Relaxed crystal structures

K4GeO3(NH2)2 (P21/c), relaxed in r2SCAN:
{"group": "P2_1/c", "cell": {"a": 10.87, "b": 6.425, "c": 12.185, "beta": 105.74}, "sites": [["K", "4e", 0.0136, 0.1214, 0.3528], ["K", "4e", 0.1354, 0.1056, 0.1136], ["K", "4e", 0.303, 0.6155, 0.1753], ["K", "4e", 0.3521, 0.1858, 0.3996], ["Ge", "4e", 0.1981, 0.6936, 0.3998], ["O", "4e", 0.1072, 0.7337, 0.9925], ["O", "4e", 0.1567, 0.0517, 0.8378], ["O", "4e", 0.1976, 0.6195, 0.7955], ["N", "4e", 0.3726, 0.689, 0.492], ["N", "4e", 0.3993, 0.2263, 0.1643], ["H", "4e", 0.388, 0.5543, 0.5389], ["H", "4e", 0.4351, 0.0833, 0.1937], ["H", "4e", 0.431, 0.678, 0.4392], ["H", "4e", 0.4808, 0.1877, 0.6735]]}

Li8GeO3N2 (I-4m2), relaxed in r2SCAN:
{"group": "I-4m2", "cell": {"a": 3.175, "c": 23.322}, "sites": [["Ge", "2a", 0, 0, 0], ["N", "4f", 0, 0.5, 0.0469], ["O", "4f", 0, 0.5, 0.8485], ["O", "2c", 0, 0.5, 0.25], ["Li", "4e", 0, 0, 0.1079], ["Li", "4e", 0, 0, 0.4049], ["Li", "4e", 0, 0, 0.2036], ["Li", "4e", 0, 0, 0.3022]]}

Li5Mg3GeN5 (P1), relaxed in r2SCAN:
{"group": "P1", "cell": {"a": 4.913, "b": 5.947, "c": 5.866, "alpha": 81.42, "beta": 66.68, "gamma": 65.05}, "sites": [["Ge", "1a", 0, 0, 0], ["N", "1a", 0.0997, 0.2896, 0.9214], ["N", "1a", 0.3116, 0.7174, 0.0978], ["N", "1a", 0.9913, 0.8979, 0.7106], ["N", "1a", 0.5987, 0.0955, 0.2823], ["N", "1a", 0.7668, 0.5225, 0.4994], ["Mg", "1a", 0.7724, 0.6325, 0.8279], ["Mg", "1a", 0.2215, 0.3833, 0.1875], ["Mg", "1a", 0.4289, 0.8198, 0.3728], ["Li", "1a", 0.5763, 0.156, 0.6578], ["Li", "1a", 0.3364, 0.5832, 0.7633], ["Li", "1a", 0.7074, 0.3735, 0.2606], ["Li", "1a", 0.9166, 0.8045, 0.4118], ["Li", "1a", 0.0534, 0.2272, 0.6156]]}

Li5Ca3GeN5 (P1), relaxed in r2SCAN:
{"group": "P1", "cell": {"a": 5.381, "b": 6.689, "c": 6.07, "alpha": 83.04, "beta": 67.79, "gamma": 62.36}, "sites": [["Ge", "1a", 0, 0, 0], ["N", "1a", 0.0853, 0.2525, 0.9328], ["N", "1a", 0.2957, 0.7276, 0.0699], ["N", "1a", 0.9774, 0.9256, 0.7122], ["N", "1a", 0.6476, 0.0896, 0.2853], ["N", "1a", 0.7797, 0.5416, 0.4886], ["Ca", "1a", 0.8145, 0.6316, 0.8353], ["Ca", "1a", 0.2657, 0.3808, 0.1678], ["Ca", "1a", 0.4146, 0.8528, 0.3536], ["Li", "1a", 0.5307, 0.1277, 0.6595], ["Li", "1a", 0.3707, 0.6468, 0.739], ["Li", "1a", 0.762, 0.3368, 0.2858], ["Li", "1a", 0.9264, 0.8084, 0.3918], ["Li", "1a", -0.0528, 0.2442, 0.6605]]}

Na8GeO3N2 (P1), relaxed in r2SCAN:
{"group": "P1", "cell": {"a": 5.686, "b": 6.459, "c": 6.524, "alpha": 82.7, "beta": 71.52, "gamma": 67.98}, "sites": [["Ge", "1a", 0, 0, 0], ["N", "1a", 0.0345, 0.2769, 0.9306], ["N", "1a", 0.2564, 0.7661, 0.0911], ["O", "1a", 0.9367, 0.9051, 0.7621], ["O", "1a", 0.6732, 0.0455, 0.2024], ["O", "1a", 0.6819, 0.5594, 0.5028], ["Na", "1a", 0.7102, 0.629, 0.8404], ["Na", "1a", 0.019, 0.5121, 0.1848], ["Na", "1a", 0.4062, 0.8548, 0.3653], ["Na", "1a", 0.4757, 0.0695, 0.946], ["Na", "1a", 0.2843, 0.5667, 0.7562], ["Na", "1a", 0.5827, 0.4038, 0.2462], ["Na", "1a", 0.8626, 0.8467, 0.4524], ["Na", "1a", -0.0571, 0.243, 0.6119]]}

Li8GeO3N2 (C2), relaxed in r2SCAN:
{"group": "C2", "cell": {"a": 10.368, "b": 4.656, "c": 7.304, "beta": 134.65}, "sites": [["Li", "4c", 0.0912, 0, 0.4188], ["Li", "4c", 0.0954, 0.4868, 0.3629], ["Li", "4c", 0.1763, 0.5098, 0.7738], ["Li", "4c", 0.2317, 0.0082, 0.8347], ["Ge", "2a", 0, 0.9648, 0], ["O", "2b", 0, 0.2591, 0.5], ["O", "4c", 0.1909, 0.2038, 0.2895], ["N", "4c", 0.0956, 0.789, 0.8977]]}

Cs4GeO3(NH2)2 (P21/c), relaxed in r2SCAN:
{"group": "P2_1/c", "cell": {"a": 11.941, "b": 6.938, "c": 13.301, "beta": 104.65}, "sites": [["Cs", "4e", 0.008, 0.1128, 0.3515], ["Cs", "4e", 0.1347, 0.0965, 0.1098], ["Cs", "4e", 0.3208, 0.6112, 0.1792], ["Cs", "4e", 0.3501, 0.1746, 0.4036], ["Ge", "4e", 0.1983, 0.6909, 0.4019], ["O", "4e", 0.1262, 0.7748, 0.4932], ["O", "4e", 0.1542, 0.4578, 0.3579], ["O", "4e", 0.1944, 0.8531, 0.3], ["N", "4e", 0.3603, 0.6848, 0.4773], ["N", "4e", 0.3988, 0.1965, 0.1684], ["H", "4e", 0.3749, 0.5673, 0.5254], ["H", "4e", 0.4289, 0.0581, 0.1819], ["H", "4e", 0.411, 0.6625, 0.4272], ["H", "4e", 0.4699, 0.2672, 0.157]]}

Cs5GeO3(NH)(NH2) (P1), relaxed in r2SCAN:
{"group": "P1", "cell": {"a": 6.601, "b": 7.651, "c": 7.559, "alpha": 79.35, "beta": 60.36, "gamma": 62.83}, "sites": [["Ge", "1a", 0, 0, 0], ["Cs", "1a", 0.8199, 0.6821, 0.9307], ["Cs", "1a", 0.4115, 0.4204, 0.0511], ["Cs", "1a", 0.4983, 0.122, 0.6614], ["Cs", "1a", 0.2141, 0.9849, 0.3873], ["Cs", "1a", 0.7724, 0.5955, 0.4897], ["O", "1a", 0.3237, 0.8149, 0.8657], ["O", "1a", 0.8629, 0.0639, 0.8296], ["O", "1a", 0.813, 0.8997, 0.2184], ["N", "1a", 0.0099, 0.2168, 0.0719], ["N", "1a", 0.2872, 0.5443, 0.471], ["H", "1a", 0.8363, 0.2756, 0.2014], ["H", "1a", 0.2948, 0.5922, 0.5843], ["H", "1a", 0.4761, 0.451, 0.3842]]}

CsK4GeO3(NH)(NH2) (P1), relaxed in r2SCAN:
{"group": "P1", "cell": {"a": 6.185, "b": 7.072, "c": 6.892, "alpha": 80.18, "beta": 63.19, "gamma": 59.82}, "sites": [["Ge", "1a", 0, 0, 0], ["K", "1a", 0.8445, 0.679, 0.9222], ["K", "1a", 0.3906, 0.3808, 0.0773], ["K", "1a", 0.5078, 0.0676, 0.6488], ["K", "1a", 0.2441, 0.9123, 0.3448], ["Cs", "1a", 0.8168, 0.4643, 0.5482], ["O", "1a", 0.3438, 0.7751, 0.9194], ["O", "1a", 0.9029, 0.0521, 0.7788], ["O", "1a", 0.7526, 0.9365, 0.2202], ["N", "1a", 0.016, 0.233, 0.0745], ["N", "1a", 0.2897, 0.5033, 0.505], ["H", "1a", 0.8122, 0.347, 0.157], ["H", "1a", 0.3005, 0.5944, 0.5968], ["H", "1a", 0.4925, 0.397, 0.4118]]}

CsK4GeO4(NH2) (C2), relaxed in r2SCAN:
{"group": "C2", "cell": {"a": 12.025, "b": 6.135, "c": 8.29, "beta": 133.31}, "sites": [["Cs", "2a", 0, 0, 0], ["K", "4c", 0.1486, 0.324, 0.4316], ["K", "4c", 0.2104, 0.067, 0.8491], ["Ge", "2b", 0, 0.6921, 0.5], ["O", "4c", 0.0709, 0.8659, 0.4145], ["O", "4c", 0.1473, 0.5188, 0.7219], ["N", "2a", 0, 0.4788, 0], ["H", "4c", 0.0071, 0.5821, 0.1033]]}

Cs5GeO3(NH)(NH2) (Pc), relaxed in r2SCAN:
{"group": "Pc", "cell": {"a": 7.911, "b": 6.617, "c": 12.962, "beta": 106.25}, "sites": [["Cs", "2a", 0.03, 0.8854, 0.357], ["Cs", "2a", -0.0009, 0.3819, 0.1517], ["Cs", "2a", 0.2591, 0.8502, 0.109], ["Cs", "2a", 0.5286, 0.3811, 0.1977], ["Cs", "2a", 0.5487, 0.9517, 0.4307], ["Ge", "2a", 0.3299, 0.4745, 0.4144], ["O", "2a", 0.2227, 0.5714, 0.5087], ["O", "2a", 0.2453, 0.2306, 0.3678], ["O", "2a", 0.2781, 0.6358, 0.2984], ["N", "2a", 0.5673, 0.4768, 0.4889], ["N", "2a", 0.671, 0.9397, 0.1697], ["H", "2a", 0.638, 0.4172, 0.4409], ["H", "2a", 0.6613, 0.8133, 0.1221], ["H", "2a", 0.6656, 0.8751, 0.2405]]}

Cs3K2GeO3(NH)(NH2) (Pc), relaxed in r2SCAN:
{"group": "Pc", "cell": {"a": 7.973, "b": 6.521, "c": 12.721, "beta": 113.36}, "sites": [["K", "2a", 0.04, 0.8978, 0.357], ["Cs", "2a", 0.9818, 0.3651, 0.1504], ["K", "2a", 0.2713, 0.7886, 0.1201], ["Cs", "2a", 0.5394, 0.3625, 0.2335], ["Cs", "2a", 0.5309, 0.9733, 0.4644], ["Ge", "2a", 0.3082, 0.4977, 0.4303], ["O", "2a", 0.2135, 0.6191, 0.5203], ["O", "2a", 0.2125, 0.2471, 0.3927], ["O", "2a", 0.2497, 0.6455, 0.3023], ["N", "2a", 0.5578, 0.4924, 0.5192], ["N", "2a", 0.6511, 0.906, 0.2303], ["H", "2a", 0.623, 0.4356, 0.4705], ["H", "2a", 0.655, 0.792, 0.1754], ["H", "2a", 0.6633, 0.8209, 0.3007]]}

Cs5GeO3(NH)(NH2) (C2/m), relaxed in r2SCAN:
{"group": "C2/m", "cell": {"a": 7.812, "b": 11.539, "c": 13.885, "beta": 105.3}, "sites": [["Cs", "4g", 0, 0.1969, 0], ["Cs", "4i", 0.2541, 1, 0.4825], ["Cs", "4i", 0.2919, 1, 0.9041], ["Cs", "8j", 0.1245, 0.2356, 0.2813], ["Ge", "4i", 0.3189, 1, 0.1814], ["O", "4i", 0.0893, 1, 0.1772], ["O", "8j", 0.1296, 0.3748, 0.8825], ["N", "4h", 0, 0.193, 0.5], ["N", "4i", 0.4473, 1, 0.3147], ["H", "4i", 0.4234, 1, 0.69], ["H", "8j", 0.1015, 0.25, 0.5022]]}

K5GeO3(NH)(NH2) (P-1), relaxed in r2SCAN:
{"group": "P-1", "cell": {"a": 6.544, "b": 6.423, "c": 12.321, "alpha": 101.74, "beta": 98.42, "gamma": 114.11}, "sites": [["K", "2i", 0.8039, 0.201, 0.0135], ["K", "2i", 0.2113, 0.2609, 0.4468], ["K", "2i", 0.2917, 0.2832, 0.9078], ["K", "2i", 0.8701, 0.4116, 0.3124], ["K", "2i", 0.3569, 0.9113, 0.2774], ["Ge", "2i", 0.3264, 0.3569, 0.192], ["O", "2i", 0.0746, 0.1163, 0.2008], ["O", "2i", 0.2486, 0.5216, 0.1075], ["O", "2i", 0.4979, 0.2453, 0.122], ["N", "2i", 0.4915, 0.5471, 0.3392], ["N", "2i", 0.8025, 0.1911, 0.5053], ["H", "2i", 0.6311, 0.6875, 0.3301], ["H", "2i", 0.695, 0.2568, 0.5341], ["H", "2i", 0.6864, 0.0178, 0.4631]]}

Rb5GeO3(NH)(NH2) (P-1), relaxed in B3LYP:
{"group": "P-1", "cell": {"a": 7.007, "b": 6.895, "c": 13.023, "alpha": 101.15, "beta": 99.05, "gamma": 114.09}, "sites": [["Rb", "2i", 0.801, 0.2067, 0.0154], ["Rb", "2i", 0.2219, 0.2606, 0.4482], ["Rb", "2i", 0.2856, 0.2781, 0.9056], ["Rb", "2i", 0.8586, 0.4043, 0.3127], ["Rb", "2i", 0.343, 0.8885, 0.2744], ["Ge", "2i", 0.3243, 0.3484, 0.189], ["O", "2i", 0.0882, 0.1226, 0.1973], ["O", "2i", 0.2511, 0.5059, 0.1087], ["O", "2i", 0.4856, 0.2453, 0.1224], ["N", "2i", 0.4811, 0.5262, 0.33], ["N", "2i", 0.8127, 0.1957, 0.5074], ["H", "2i", 0.6075, 0.6607, 0.3222], ["H", "2i", 0.7087, 0.2553, 0.5292], ["H", "2i", 0.708, 0.0371, 0.4625]]}

CsRb4GeO3(NH)(NH2) (P-1), relaxed in B3LYP:
{"group": "P-1", "cell": {"a": 7.119, "b": 6.992, "c": 13.23, "alpha": 99.35, "beta": 100.09, "gamma": 114.79}, "sites": [["Rb", "2i", 0.8005, 0.2121, 0.0231], ["Cs", "2i", 0.2162, 0.2409, 0.4464], ["Rb", "2i", 0.2869, 0.278, 0.9086], ["Rb", "2i", 0.8379, 0.4005, 0.3181], ["Rb", "2i", 0.329, 0.8667, 0.26], ["Ge", "2i", 0.32, 0.3404, 0.1832], ["O", "2i", 0.0843, 0.1186, 0.1924], ["O", "2i", 0.2515, 0.4961, 0.1005], ["O", "2i", 0.4779, 0.2351, 0.1225], ["N", "2i", 0.4773, 0.52, 0.3202], ["N", "2i", 0.7965, 0.2154, 0.5182], ["H", "2i", 0.5985, 0.6555, 0.3105], ["H", "2i", 0.7174, 0.2961, 0.5461], ["H", "2i", 0.6706, 0.0658, 0.4791]]}

Rb4NaGeO3(NH)(NH2) (P-1), relaxed in B3LYP:
{"group": "P-1", "cell": {"a": 7.109, "b": 7.22, "c": 13.91, "alpha": 99.32, "beta": 98.75, "gamma": 126.54}, "sites": [["Rb", "2i", 0.818, 0.0901, 0.0496], ["Rb", "2i", 0.1699, 0.1459, 0.396], ["Na", "2i", 0.2559, 0.3934, 0.9189], ["Rb", "2i", 0.9291, 0.4937, 0.3564], ["Rb", "2i", 0.3916, 0.8211, 0.2109], ["Ge", "2i", 0.3918, 0.3002, 0.1825], ["O", "2i", 0.1206, -0.0018, 0.1647], ["O", "2i", 0.337, 0.4265, 0.0907], ["O", "2i", 0.6171, 0.2791, 0.1499], ["N", "2i", 0.4965, 0.489, 0.3163], ["N", "2i", 0.7549, 0.0982, 0.4415], ["H", "2i", 0.6307, 0.6636, 0.3195], ["H", "2i", 0.6328, 0.1154, 0.4621], ["H", "2i", 0.6539, -0.0858, 0.4191]]}

Rb4NaGeO3(NH)(NH2) (P-1), relaxed in r2SCAN:
{"group": "P-1", "cell": {"a": 6.877, "b": 7.138, "c": 13.573, "alpha": 100.46, "beta": 98.05, "gamma": 126.45}, "sites": [["Rb", "2i", 0.8093, 0.077, 0.0478], ["Rb", "2i", 0.1866, 0.1566, 0.4074], ["Na", "2i", 0.2502, 0.39, 0.9163], ["Rb", "2i", 0.9614, 0.4996, 0.3551], ["Rb", "2i", 0.3974, 0.8299, 0.2103], ["Ge", "2i", 0.3976, 0.3103, 0.1884], ["O", "2i", 0.1207, 1.0074, 0.1725], ["O", "2i", 0.3336, 0.4243, 0.0914], ["O", "2i", 0.6258, 0.2855, 0.1522], ["N", "2i", 0.512, 0.5122, 0.3247], ["N", "2i", 0.7442, 0.0992, 0.4387], ["H", "2i", 0.6555, 0.6847, 0.3245], ["H", "2i", 0.6221, 0.1243, 0.4601], ["H", "2i", 0.6324, 0.9109, 0.4158]]}

Rb4NaGeO3(NH)(NH2) (P-1), relaxed in r2SCAN:
{"group": "P-1", "cell": {"a": 6.601, "b": 6.597, "c": 12.386, "alpha": 100.72, "beta": 97.8, "gamma": 112.44}, "sites": [["Rb", "2i", 0.8074, 0.1931, 0.0016], ["Na", "2i", 0.2613, 0.2836, 0.4707], ["Rb", "2i", 0.2943, 0.2875, 0.9026], ["Rb", "2i", 0.9054, 0.4128, 0.3062], ["Rb", "2i", 0.3708, 0.9166, 0.301], ["Ge", "2i", 0.3232, 0.3369, 0.1977], ["O", "2i", 0.08, 0.0942, 0.1933], ["O", "2i", 0.2472, 0.5186, 0.1267], ["O", "2i", 0.5082, 0.2548, 0.1262], ["N", "2i", 0.4601, 0.4827, 0.3487], ["N", "2i", 0.8697, 0.1522, 0.5078], ["H", "2i", 0.5912, 0.6261, 0.3442], ["H", "2i", 0.7509, 0.2132, 0.4907], ["H", "2i", 0.8468, 0.0374, 0.4341]]}

Rb4NaGeO3(NH)(NH2) (P-1), relaxed in r2SCAN:
{"group": "P-1", "cell": {"a": 12.38, "b": 6.552, "c": 6.398, "alpha": 79.11, "beta": 99.31, "gamma": 107.3}, "sites": [["Rb", "2i", 0.0094, 0.6751, 0.2297], ["Rb", "2i", 0.0928, 0.9071, 0.7428], ["Rb", "2i", 0.2981, 0.4226, 0.7666], ["Rb", "2i", 0.3192, 0.9262, 0.2155], ["Na", "2i", 0.493, 0.259, 0.505], ["Ge", "2i", 0.1982, 0.3688, 0.2275], ["O", "2i", 0.1195, 0.3338, 0.4466], ["O", "2i", 0.149, 0.1289, 0.1061], ["O", "2i", 0.1711, 0.5814, 0.0246], ["N", "2i", 0.354, 0.4412, 0.3287], ["N", "2i", 0.4219, 0.9197, 0.7229], ["H", "2i", 0.392, 0.5145, 0.1919], ["H", "2i", 0.3361, 0.8765, 0.7312], ["H", "2i", 0.4508, 0.8772, 0.8796]]}

Rb4NaGeO3(NH)(NH2) (C2/c), relaxed in r2SCAN:
{"group": "C2/c", "cell": {"a": 23.555, "b": 6.381, "c": 12.688, "beta": 95.43}, "sites": [["Rb", "8f", 0.2434, 0.4103, 0.34], ["Rb", "8f", 0.3045, 0.4112, 0.0839], ["Rb", "8f", 0.4145, 1.0141, 0.1465], ["Rb", "8f", 0.3996, 0.5059, 0.3731], ["Na", "8f", 0.5006, 0.7566, 0.5069], ["Ge", "8f", 0.3508, 1.0338, 0.3922], ["O", "8f", 0.3321, 0.1895, 0.4996], ["O", "8f", 0.3105, 0.7967, 0.3833], ["O", "8f", 0.3352, 0.1773, 0.272], ["N", "8f", 0.4298, 0.9903, 0.4179], ["N", "8f", 0.4584, 0.4917, 0.6101], ["H", "8f", 0.4431, -0.076, 0.3509], ["H", "8f", 0.4188, 0.4245, 0.6029], ["H", "8f", 0.4683, 0.4976, 0.69]]}
